Relaxed surfaces of Mo3AsTe2Sb4 (I4/mmm)

Miller indices refer to the conventional cell with roughly a = 9.5 Å, c = 9.3 Å. A slab's termination, or an adsorbate's site, needn't be the most stable one. Unless it was free, the lattice is the bulk crystal's, which may come from another functional.

A (100) slab (6 As, 18 Mo, 24 Sb and 12 Te atoms), relaxed in r2SCAN+rVV10:
60
Lattice="9.436 0 0 0 9.5332 0 0 0 28.8212" pbc="T T F"
Te 0.246 4.774 7.258
Sb 1.433 1.5 7.949
Sb 1.432 8.048 7.948
Sb 7.846 1.598 8.005
Sb 7.846 7.95 8.004
Mo 4.617 4.775 8.954
Te 4.667 7.394 9.146
Te 4.667 2.156 9.151
As 2.052 4.774 9.153
Mo 3.185 0.008 9.646
Mo 9.37 3.315 9.65
As 7.14 4.774 9.578
Mo 9.37 6.233 9.65
Mo 6.174 0.007 9.66
Sb 1.527 1.594 11.145
Sb 1.527 7.953 11.145
Sb 7.9 1.545 11.156
Mo 4.931 4.772 11.184
Sb 7.9 8.002 11.156
Te 4.691 0.007 11.998
Te 9.434 4.774 11.982
Sb 3.217 3.221 12.808
Sb 3.217 6.326 12.807
Mo 0.027 0.007 12.927
Sb 6.319 3.113 12.874
Sb 6.318 6.432 12.873
As 2.356 0.007 14.392
As 7.091 0.007 14.388
Mo 4.723 1.445 14.39
Te 0.005 2.36 14.39
Mo 1.472 4.773 14.388
Mo 7.974 4.773 14.392
Te 0.005 7.187 14.39
Mo 4.723 8.102 14.39
Mo 9.419 0.007 15.853
Sb 3.128 3.114 15.907
Sb 3.128 6.433 15.906
Sb 6.229 3.221 15.974
Sb 6.229 6.326 15.973
Te 4.755 0.007 16.782
Te 0.012 4.773 16.799
Sb 1.547 1.545 17.625
Sb 7.919 1.594 17.636
Mo 4.516 4.774 17.597
Sb 1.546 8.002 17.624
Sb 7.919 7.952 17.635
Mo 3.272 0.006 19.121
Mo 6.261 0.006 19.135
Mo 0.076 3.314 19.131
Mo 0.076 6.232 19.131
As 2.306 4.773 19.203
Te 4.779 2.153 19.635
As 7.394 4.773 19.628
Te 4.779 7.39 19.629
Mo 4.83 4.772 19.827
Sb 8.014 1.498 20.832
Sb 1.6 1.597 20.776
Sb 1.6 7.949 20.776
Sb 8.013 8.047 20.832
Te 9.2 4.773 21.523

A (100) slab (6 As, 18 Mo, 24 Sb and 12 Te atoms), relaxed in r2SCAN+rVV10 with the first 20 atoms held:
60
Lattice="9.436 0 0 0 9.5332 0 0 0 28.0814" pbc="T T F"
Te 4.718 0 12.057
Te 0 4.767 12.115
Sb 1.539 1.556 12.913
Sb 7.897 1.556 12.913
Sb 1.539 7.977 12.913
Sb 7.897 7.977 12.913
Mo 4.718 4.767 13.009
Mo 3.259 0 14.469
Mo 6.177 0 14.469
Te 4.718 2.413 14.469
Mo 0 3.306 14.469
As 2.359 4.767 14.469
As 7.077 4.767 14.469
Mo 0 6.227 14.469
Te 4.718 7.121 14.469
Mo 4.718 4.767 15.93
Sb 1.539 1.556 16.025
Sb 7.897 1.556 16.025
Sb 1.539 7.977 16.025
Sb 7.897 7.977 16.025
Te 0 4.767 7.319
Te 4.718 0 7.356
Sb 3.216 3.243 8.04
Sb 6.22 3.243 8.04
Sb 3.216 6.29 8.04
Sb 6.22 6.29 8.04
Mo 0 0 8.834
As 2.525 0 9.333
As 6.911 0 9.333
Te 0 2.512 9.487
Te 0 7.021 9.487
Mo 4.718 1.454 9.74
Mo 4.718 8.079 9.74
Mo 1.481 4.767 9.756
Mo 7.955 4.767 9.756
Mo 0 0 11.154
Sb 3.183 3.203 11.234
Sb 6.253 3.203 11.234
Sb 3.183 6.331 11.234
Sb 6.253 6.331 11.234
Te 0 4.767 16.837
Te 4.718 0 16.879
Mo 0 0 17.736
Sb 3.179 3.202 17.684
Sb 6.257 3.202 17.684
Sb 3.179 6.332 17.684
Sb 6.257 6.332 17.684
Mo 4.718 1.435 19.195
Mo 1.49 4.767 19.188
Mo 7.946 4.767 19.188
Mo 4.718 8.098 19.195
Te 0 2.601 19.646
Te 0 6.932 19.646
As 2.605 0 19.657
As 6.831 0 19.657
Mo 0 0 20
Sb 3.201 3.194 20.834
Sb 6.235 3.194 20.834
Sb 3.201 6.339 20.834
Sb 6.235 6.339 20.834

A (101) slab (4 As, 12 Mo, 16 Sb and 8 Te atoms), relaxed in r2SCAN+rVV10 with the first 16 atoms held:
40
Lattice="8.228 0 0 -2.7053 7.7705 0 0 0 27.4812" pbc="T T F"
Mo 0.79 1.23 11.808
Sb 3.588 1.389 11.808
Sb 0.02 3.925 11.809
Sb 5.39 3.925 11.808
Sb 1.823 6.461 11.809
Mo 4.62 6.62 11.808
Te 6.808 1.009 13.464
As -1.409 6.849 13.485
Sb 1.785 2.67 13.996
Sb 3.588 5.207 13.996
Mo 4.574 2.597 14.125
Mo 0.79 5.286 14.134
Te 4.013 0.036 15.161
Te 6.808 3.969 15.161
Mo 6.247 1.408 16.198
Mo -0.902 6.489 16.189
Sb 0.852 1.209 7.163
Sb 4.661 6.569 7.163
Mo -0.902 6.489 7.706
Mo 6.447 1.265 7.89
Te 4.102 0.021 8.234
Te 6.852 3.889 8.234
Sb 1.844 2.667 9.479
Sb 3.61 5.152 9.479
Mo 0.742 5.32 9.515
Mo 4.753 2.47 9.554
Te -1.411 6.851 10.247
As 6.87 0.965 10.286
Sb 0.794 1.31 16.29
Sb 4.547 6.59 16.29
Te 4.002 3.003 16.824
As 1.316 4.912 16.801
Mo 1.745 2.819 18.374
Mo 3.434 5.195 18.374
Sb 5.495 0.096 18.607
Sb 2.464 0.166 18.597
Sb 7.239 2.549 18.607
Sb 6.176 5.389 18.597
As 3.626 3.271 20.047
Te 1.526 4.764 20.323

A (112) slab (6 As, 18 Mo, 24 Sb and 12 Te atoms), relaxed in r2SCAN+rVV10:
60
Lattice="8.228 0 0 0 13.4819 0 0 0 26.176" pbc="T T F"
Sb 3.296 0.064 7.406
As 1.815 10.011 7.452
Te 4.017 8.594 8.116
Te 3.971 4.919 8.187
Sb 6.311 11.488 8.393
Sb 6.255 1.995 8.453
Mo 6.088 6.717 8.524
Sb 0.652 6.722 8.562
Mo 3.614 11.226 8.801
Mo 3.598 2.346 8.889
Sb 7.236 4.479 9.723
Sb 7.21 8.994 9.723
Mo 1.864 9.113 9.845
Mo 1.877 4.372 9.87
Sb 4.511 0.025 10.044
Mo 7.246 13.48 9.999
Te 1.255 1.702 10.129
Te 1.274 11.812 10.178
Sb 5.397 6.746 11.099
Sb 2.563 6.755 11.099
As 4.004 10.142 11.198
As 4.021 3.353 11.253
Te 6.717 1.699 12.158
Te 6.721 11.778 12.161
Mo 0.716 0.005 12.378
Mo 6.201 4.392 12.425
Sb 0.777 4.525 12.389
Sb 0.76 8.958 12.379
Mo 6.195 9.089 12.434
Sb 3.471 0 12.656
Sb 7.239 6.741 13.52
Mo 4.514 11.133 13.742
Sb 1.704 2.216 13.787
Mo 4.508 2.349 13.751
Mo 1.765 6.736 13.798
Sb 1.722 11.265 13.797
Te 3.992 5.042 14.018
Te 3.989 8.445 14.015
As 6.688 3.388 14.923
As 6.706 10.081 14.978
Sb 5.313 13.477 15.076
Sb 8.147 13.468 15.077
Te 1.226 5.039 16.047
Te 1.207 8.411 15.998
Sb 6.199 6.716 16.132
Mo 3.463 6.743 16.177
Mo 0.604 2.369 16.305
Mo 0.617 11.11 16.331
Sb 3.473 2.262 16.453
Sb 3.5 11.229 16.453
Mo 7.112 4.394 17.287
Mo 7.095 8.997 17.375
Sb 1.829 0.019 17.614
Mo 4.621 0.024 17.652
Sb 4.454 4.746 17.723
Sb 4.398 8.735 17.783
Te 6.738 1.822 17.989
Te 6.692 11.629 18.06
As 0.666 10.212 18.724
Sb 7.413 6.677 18.77

A (211) slab (6 As, 18 Mo, 24 Sb and 12 Te atoms), relaxed in r2SCAN+rVV10:
60
Lattice="8.228 0 0 -0.112 13.4129 0 0 0 26.2364" pbc="T T F"
Te 2.002 3.756 7.145
Sb 3.23 0.002 7.402
Te 3.95 8.535 8.156
Sb 6.377 2.041 8.44
As 4.132 4.847 8.377
Sb 6.279 11.498 8.474
Mo 6.01 6.703 8.568
Sb 0.651 6.793 8.579
Mo 3.673 2.304 8.78
Mo 3.607 11.172 8.799
Sb 7.256 9.021 9.717
Mo 1.919 4.398 9.826
Sb 7.304 4.499 9.756
Mo 1.862 9.099 9.847
Sb 4.657 0.047 10.003
Mo 7.417 0.061 10.021
Te 1.281 11.798 10.131
As 1.402 1.733 10.197
Sb 2.635 6.762 11.128
Te 4.109 3.396 11.214
Sb 5.486 6.787 11.18
Te 4.09 10.129 11.252
Te 6.921 1.733 12.149
As 6.818 11.812 12.156
Mo 0.901 0.063 12.369
Sb 0.912 4.589 12.412
Sb 0.889 8.991 12.419
Mo 6.355 4.465 12.469
Mo 6.322 9.128 12.458
Sb 3.665 0.06 12.643
Sb 7.38 6.808 13.593
Sb 1.905 2.279 13.824
Mo 4.69 2.403 13.768
Mo 4.612 11.153 13.779
Sb 1.817 11.29 13.817
Mo 1.917 6.805 13.867
Te 4.124 5.135 14.088
As 4.115 8.469 14.08
Te 6.937 3.472 15.022
Te 6.843 10.151 14.984
Sb 0.183 0.106 15.109
Sb 5.559 0.081 15.057
As 1.415 5.135 16.039
Te 1.425 8.483 16.106
Mo 3.628 6.807 16.216
Sb 6.388 6.821 16.234
Mo 0.899 2.47 16.411
Mo 0.844 11.182 16.389
Sb 3.741 2.369 16.481
Sb 3.678 11.26 16.519
Mo 7.326 9.109 17.438
Mo 7.372 4.563 17.456
Sb 2.166 0.075 17.657
Mo 5.036 0.165 17.669
Sb 4.668 4.827 17.796
Sb 4.655 8.782 17.763
As 6.914 2.021 17.86
Te 6.983 11.746 18.08
Sb 7.815 6.866 18.834
Te 0.816 3.112 19.091

A (111) slab (8 As, 24 Mo, 32 Sb and 16 Te atoms), relaxed in r2SCAN+rVV10:
80
Lattice="13.4134 0 0 6.638 11.6557 0 0 0 26.5037" pbc="T T F"
Sb 11.648 8.536 6.921
Sb 14.839 8.556 7.024
Sb 13.229 5.729 7.162
Te 3.545 4.371 7.603
As 7.762 0.64 7.662
Te 5.175 0.813 7.657
Mo 13.14 10.244 8.502
Mo 15.475 6.305 8.552
Mo 11.046 6.444 8.712
Sb 6.803 3.951 9.089
Sb 13.301 7.731 9.508
Sb 11.498 1.225 9.904
Sb 6.755 9.402 9.91
Mo 6.672 1.123 9.981
Sb 2.124 1.235 9.953
Mo 4.286 5.275 9.994
Mo 9.211 5.362 10.068
Te 16.781 7.831 10.421
Te 15.09 10.684 10.437
Te 11.833 4.748 10.598
As 15.027 4.839 10.627
Te 9.99 7.943 10.604
As 11.679 10.694 10.632
Sb 8.996 2.597 10.711
Sb 6.716 6.54 10.728
Sb 4.489 2.613 10.882
Mo 17.867 10.389 10.99
Mo 13.497 2.687 11.1
Mo 9.018 10.406 11.103
Sb 0.087 0.052 11.85
Sb 13.441 7.811 12.246
Sb 6.797 1.382 12.716
Sb 4.565 5.215 12.732
Sb 9.011 5.236 12.752
Mo 15.799 9.182 12.755
Mo 13.461 5.08 12.879
Mo 11.084 9.186 12.876
Te 10.181 0.072 13.201
Te 5.102 8.817 13.204
Te 3.438 0.048 13.302
As 11.844 2.927 13.25
Te 1.743 2.958 13.299
As 8.414 8.848 13.253
Mo 9.173 2.59 13.627
Mo 6.797 6.695 13.624
Mo 4.458 2.594 13.749
Sb 11.247 6.539 13.752
Sb 15.693 6.561 13.772
Sb 13.461 10.393 13.788
Sb 6.817 3.964 14.257
Sb 0.119 0.068 14.654
Mo 11.239 1.37 15.401
Mo 6.761 9.089 15.403
Mo 2.39 1.386 15.514
Sb 15.768 9.163 15.622
Sb 13.541 5.236 15.775
Sb 11.261 9.178 15.793
As 8.578 1.082 15.872
Te 10.268 3.833 15.9
As 5.231 6.937 15.877
Te 8.424 7.027 15.906
Te 5.168 1.091 16.066
Te 3.477 3.945 16.083
Mo 11.047 6.413 16.436
Mo 15.972 6.5 16.51
Mo 13.586 10.652 16.523
Sb 13.502 2.373 16.594
Sb 18.134 10.54 16.551
Sb 8.759 10.551 16.6
Sb 6.956 4.044 16.996
Sb 13.454 7.825 17.414
Mo 9.212 5.331 17.792
Mo 7.118 1.532 18.002
Mo 4.783 5.471 17.952
Te 15.082 10.962 18.847
As 12.495 11.135 18.841
Te 16.712 7.405 18.9
Sb 7.029 6.046 19.341
Sb 5.419 3.22 19.479
Sb 8.609 3.24 19.583
